Relaxed surfaces of Zr2Ta3Si4 (P21/c)

Miller indices refer to the conventional cell with roughly a = 6.9 Å, b = 6.9 Å, c = 6.7 Å, beta = 109.2°. A slab's termination, or an adsorbate's site, needn't be the most stable one. Unless it was free, the lattice is the bulk crystal's, which may come from another functional.

A (100) slab (16 Si, 12 Ta and 8 Zr atoms), relaxed in RPBE:
36
Lattice="6.7597 0 0 0 6.9137 0 0 0 27.051" pbc="T T F"
Si 0.058 0.141 7.538
Si 3.438 3.315 7.538
Zr 1.181 4.642 8.335
Zr 4.561 5.729 8.335
Ta 2.192 1.253 8.611
Ta 5.571 2.204 8.611
Si 5.905 4.3 10.18
Si 2.525 6.071 10.18
Ta 6.746 0 10.309
Si 4.216 0.881 10.282
Si 0.836 2.576 10.282
Ta 3.366 3.457 10.309
Ta 1.148 4.68 11.878
Ta 4.527 5.69 11.878
Zr 2.25 1.182 12.267
Zr 5.63 2.275 12.267
Si 3.38 3.689 13.026
Si 0 6.682 13.026
Si 4.474 0.232 14.025
Si 1.094 3.225 14.025
Zr 5.604 4.639 14.784
Zr 2.224 5.731 14.784
Ta 6.706 1.223 15.173
Ta 3.326 2.233 15.173
Ta 4.487 0 16.742
Ta 1.107 3.457 16.742
Si 3.638 4.338 16.769
Si 0.258 6.033 16.769
Si 1.949 0.843 16.871
Si 5.329 2.614 16.871
Ta 5.662 4.71 18.44
Ta 2.282 5.66 18.44
Zr 6.672 1.185 18.716
Zr 3.292 2.272 18.716
Si 1.036 3.598 19.513
Si 4.416 6.772 19.513

A (100) slab with H added as an adsorbate (1 H, 16 Si, 12 Ta and 8 Zr atoms), relaxed in RPBE with the first 18 atoms held:
37
Lattice="6.7597 0 0 0 6.9137 0 0 0 27.051" pbc="T T F"
Si 0.058 0.141 6.288
Si 3.438 3.315 6.288
Zr 1.181 4.642 7.085
Zr 4.561 5.729 7.085
Ta 2.192 1.253 7.361
Ta 5.571 2.204 7.361
Si 5.905 4.3 8.93
Si 2.525 6.071 8.93
Si 4.216 0.881 9.032
Si 0.836 2.576 9.032
Ta 6.746 0 9.059
Ta 3.366 3.457 9.059
Ta 1.148 4.68 10.628
Ta 4.527 5.69 10.628
Zr 2.25 1.182 11.017
Zr 5.63 2.275 11.017
Si 3.38 3.689 11.776
Si 0 6.682 11.776
Si 4.468 0.232 12.779
Si 1.085 3.225 12.775
Zr 5.605 4.651 13.532
Zr 2.217 5.734 13.532
Ta 6.718 1.208 13.913
Ta 3.313 2.237 13.915
Si 5.333 2.61 15.541
Ta 1.108 3.457 15.504
Si 3.638 4.339 15.523
Si 0.251 6.033 15.547
Ta 4.487 6.913 15.504
Si 1.944 0.849 15.64
Ta 2.292 5.674 17.187
Ta 5.65 4.626 17.253
Zr 6.628 1.244 17.476
Zr 3.359 2.281 17.476
H 5.135 3.03 18.277
Si 1.12 3.605 18.264
Si 4.424 6.738 18.272

A (100) slab with H added as an adsorbate (1 H, 16 Si, 12 Ta and 8 Zr atoms), relaxed in RPBE with the first 18 atoms held:
37
Lattice="6.7597 0 0 0 6.9137 0 0 0 27.051" pbc="T T F"
Si 0.058 0.141 6.288
Si 3.438 3.315 6.288
Zr 1.181 4.642 7.085
Zr 4.561 5.729 7.085
Ta 2.192 1.253 7.361
Ta 5.571 2.204 7.361
Si 5.905 4.3 8.93
Si 2.525 6.071 8.93
Si 4.216 0.881 9.032
Si 0.836 2.576 9.032
Ta 6.746 0 9.059
Ta 3.366 3.457 9.059
Ta 1.148 4.68 10.628
Ta 4.527 5.69 10.628
Zr 2.25 1.182 11.017
Zr 5.63 2.275 11.017
Si 3.38 3.689 11.776
Si 0 6.682 11.776
Si 4.473 0.23 12.775
Si 1.091 3.226 12.781
Zr 5.605 4.645 13.53
Zr 2.214 5.737 13.532
Ta 6.706 1.218 13.919
Ta 3.328 2.234 13.915
Ta 4.483 0.003 15.491
Ta 1.114 3.457 15.518
Si 3.641 4.334 15.501
Si 0.26 6.033 15.541
Si 1.944 0.847 15.611
Si 5.33 2.615 15.608
Ta 5.637 4.691 17.182
Ta 2.329 5.67 17.181
Zr 6.67 1.218 17.458
Zr 3.273 2.264 17.457
Si 1.014 3.732 18.293
Si 4.447 6.779 18.272
H 1.501 2.122 18.67
